Relaxed crystal structures

Cs3Fe4S6 (P-1), relaxed in r2SCAN:
{"group": "P-1", "cell": {"a": 5.398, "b": 7.786, "c": 9.925, "alpha": 107.23, "beta": 97.24, "gamma": 109.48}, "sites": [["Cs", "1a", 0, 0, 0], ["Cs", "2i", 0.3205, 0.8048, 0.6175], ["Fe", "2i", 0.0785, 0.5767, 0.1508], ["Fe", "2i", 0.436, 0.4283, 0.8419], ["S", "2i", 0.033, 0.1856, 0.7149], ["S", "2i", 0.2813, 0.4517, 0.2876], ["S", "2i", 0.3428, 0.6765, 0.9912]]}
